Relaxed crystal structures

PrB2C2 (P4/mbm), relaxed in r2SCAN+rVV10:
{"group": "P4/mbm", "cell": {"a": 5.387, "c": 3.876}, "sites": [["Pr", "2a", 0, 0, 0], ["B", "4h", 0.3621, 0.8621, 0.5], ["C", "4h", 0.1608, 0.6608, 0.5]]}

PrPt4B (P6/mmm), relaxed in r2SCAN+rVV10:
{"group": "P6/mmm", "cell": {"a": 5.46, "c": 7.627}, "sites": [["Pr", "1a", 0, 0, 0], ["Pr", "1b", 0, 0, 0.5], ["Pt", "2c", "1/3", "2/3", 0], ["B", "2d", "1/3", "2/3", 0.5], ["Pt", "6i", 0.5, 0, 0.2994]]}

PrPt6B2 (P6/mmm), relaxed in r2SCAN+rVV10:
{"group": "P6/mmm", "cell": {"a": 5.595, "c": 5.51}, "sites": [["Pr", "1a", 0, 0, 0], ["B", "2d", "1/3", "2/3", 0.5], ["Pt", "6i", 0.5, 0, 0.2472]]}

Pt2B (P63/mmc), relaxed in r2SCAN+rVV10:
{"group": "P6_3/mmc", "cell": {"a": 2.913, "c": 10.323}, "sites": [["B", "2c", "1/3", "2/3", 0.25], ["Pt", "4f", "1/3", "2/3", 0.6157]]}

Pr2Pt8B (P-6m2), relaxed in r2SCAN+rVV10:
{"group": "P-6m2", "cell": {"a": 5.414, "c": 7.516}, "sites": [["Pr", "1a", 0, 0, 0], ["Pr", "1b", 0, 0, 0.5], ["Pt", "1c", "1/3", "2/3", 0], ["Pt", "1e", "2/3", "1/3", 0], ["B", "1d", "1/3", "2/3", 0.5], ["Pt", "6n", 0.5023, 0.4977, 0.3007]]}

PrPt (Pnma), relaxed in r2SCAN+rVV10:
{"group": "Pnma", "cell": {"a": 7.384, "b": 4.603, "c": 5.708}, "sites": [["Pr", "4c", 0.1832, 0.25, 0.1389], ["Pt", "4c", 0.0438, 0.25, 0.652]]}

Pt2B (P-3m1), relaxed in r2SCAN+rVV10:
{"group": "P-3m1", "cell": {"a": 3.264, "c": 4.24}, "sites": [["Pt", "2d", "1/3", "2/3", 0.2493], ["B", "1a", 0, 0, 0]]}

Pr2Pt8B (Amm2), relaxed in r2SCAN+rVV10:
{"group": "Amm2", "cell": {"a": 4.248, "b": 17.03, "c": 5.339}, "sites": [["Pr", "4d", 0, 0.1192, 0], ["Pt", "2a", 0, 0, 0.4663], ["Pt", "2b", 0.5, 0, 0.8697], ["Pt", "4d", 0, 0.198, 0.4987], ["Pt", "4e", 0.5, 0.1038, 0.4727], ["Pt", "4e", 0.5, 0.2514, 0.2489], ["B", "2b", 0.5, 0, 0.2596]]}

Pr4Pt16B3 (Pmm2), relaxed in r2SCAN+rVV10:
{"group": "Pmm2", "cell": {"a": 7.581, "b": 5.435, "c": 9.424}, "sites": [["Pr", "1a", 0, 0, 0], ["Pr", "1b", 0, 0.5, 0.5106], ["Pr", "1c", 0.5, 0, 0.0091], ["Pr", "1d", 0.5, 0.5, 0.499], ["Pt", "1a", 0, 0, 0.3325], ["Pt", "1a", 0, 0, 0.6638], ["Pt", "1b", 0, 0.5, 0.8413], ["Pt", "1b", 0, 0.5, 0.1824], ["B", "1c", 0.5, 0, 0.6592], ["B", "1d", 0.5, 0.5, 0.8373], ["B", "1d", 0.5, 0.5, 0.1778], ["Pt", "2e", 0.2994, 0, 0.4995], ["Pt", "2f", 0.2997, 0.5, 0.0041], ["Pt", "4i", 0.3006, 0.2463, 0.2545], ["Pt", "4i", 0.3007, 0.2489, 0.753]]}

PrPt4B (P6/mmm), relaxed in PBEsol:
{"group": "P6/mmm", "cell": {"a": 5.442, "c": 7.611}, "sites": [["Pr", "1a", 0, 0, 0], ["Pr", "1b", 0, 0, 0.5], ["Pt", "2c", "1/3", "2/3", 0], ["B", "2d", "1/3", "2/3", 0.5], ["Pt", "6i", 0.5, 0, 0.2991]]}
